Relaxed structures: ZrIrSb

Biaxial strain was applied to ZrIrSb in the (001) plane. Positive strain is tensile. Indices refer to the conventional cell of the ordered crystal (F-43m). The atoms and the rest of the lattice relaxed, so that the only stress is the imposed one.

ZrIrSb (F-43m), -1.2% biaxial strain in the (001) plane, relaxed in r2SCAN (VASP):
{"group": "I-4m2", "cell": {"a": 4.423, "c": 6.4}, "sites": [["Ir", "2d", 0, 0.5, 0.75], ["Sb", "2b", 0, 0, 0.5], ["Zr", "2a", 0, 0, 0]]}

ZrIrSb (F-43m), -1.2% biaxial strain in the (001) plane, relaxed in PBEsol (Quantum ESPRESSO):
{"group": "I-4m2", "cell": {"a": 4.394, "c": 6.361}, "sites": [["Ir", "2d", 0, 0.5, 0.75], ["Sb", "2b", 0, 0, 0.5], ["Zr", "2a", 0, 0, 0]]}

ZrIrSb (F-43m), -1.2% biaxial strain in the (001) plane, relaxed in LDA (GPAW):
{"group": "I-4m2", "cell": {"a": 4.358, "c": 6.309}, "sites": [["Ir", "2d", 0, 0.5, 0.75], ["Sb", "2b", 0, 0, 0.5], ["Zr", "2a", 0, 0, 0]]}

ZrIrSb (F-43m), -2.4% biaxial strain in the (001) plane, relaxed in r2SCAN (VASP):
{"group": "I-4m2", "cell": {"a": 4.37, "c": 6.473}, "sites": [["Ir", "2d", 0, 0.5, 0.75], ["Sb", "2b", 0, 0, 0.5], ["Zr", "2a", 0, 0, 0]]}

ZrIrSb (F-43m), -2.4% biaxial strain in the (001) plane, relaxed in PBEsol (Quantum ESPRESSO):
{"group": "I-4m2", "cell": {"a": 4.341, "c": 6.438}, "sites": [["Ir", "2d", 0, 0.5, 0.75], ["Sb", "2b", 0, 0, 0.5], ["Zr", "2a", 0, 0, 0]]}

ZrIrSb (F-43m), -2.4% biaxial strain in the (001) plane, relaxed in LDA (GPAW):
{"group": "I-4m2", "cell": {"a": 4.305, "c": 6.386}, "sites": [["Ir", "2d", 0, 0.5, 0.75], ["Sb", "2b", 0, 0, 0.5], ["Zr", "2a", 0, 0, 0]]}

ZrIrSb (F-43m), -3.6% biaxial strain in the (001) plane, relaxed in r2SCAN (VASP):
{"group": "I-4m2", "cell": {"a": 4.316, "c": 6.551}, "sites": [["Ir", "2d", 0, 0.5, 0.75], ["Sb", "2b", 0, 0, 0.5], ["Zr", "2a", 0, 0, 0]]}

ZrIrSb (F-43m), -3.6% biaxial strain in the (001) plane, relaxed in PBEsol (Quantum ESPRESSO):
{"group": "I-4m2", "cell": {"a": 4.287, "c": 6.519}, "sites": [["Ir", "2d", 0, 0.5, 0.75], ["Sb", "2b", 0, 0, 0.5], ["Zr", "2a", 0, 0, 0]]}

ZrIrSb (F-43m), -3.6% biaxial strain in the (001) plane, relaxed in LDA (GPAW):
{"group": "I-4m2", "cell": {"a": 4.252, "c": 6.467}, "sites": [["Ir", "2d", 0, 0.5, 0.75], ["Sb", "2b", 0, 0, 0.5], ["Zr", "2a", 0, 0, 0]]}

ZrIrSb (F-43m), -3.6% biaxial strain in the (001) plane, other dimensions held, relaxed in r2SCAN (VASP):
{"group": "I-4m2", "cell": {"a": 4.316, "c": 6.331}, "sites": [["Ir", "2d", 0, 0.5, 0.75], ["Sb", "2b", 0, 0, 0.5], ["Zr", "2a", 0, 0, 0]]}

ZrIrSb (F-43m), -3.6% biaxial strain in the (001) plane, other dimensions held, relaxed in PBEsol (Quantum ESPRESSO):
{"group": "I-4m2", "cell": {"a": 4.287, "c": 6.29}, "sites": [["Ir", "2d", 0, 0.5, 0.75], ["Sb", "2b", 0, 0, 0.5], ["Zr", "2a", 0, 0, 0]]}

ZrIrSb (F-43m), -3.6% biaxial strain in the (001) plane, other dimensions held, relaxed in LDA (GPAW):
{"group": "I-4m2", "cell": {"a": 4.252, "c": 6.238}, "sites": [["Ir", "2d", 0, 0.5, 0.75], ["Sb", "2b", 0, 0, 0.5], ["Zr", "2a", 0, 0, 0]]}
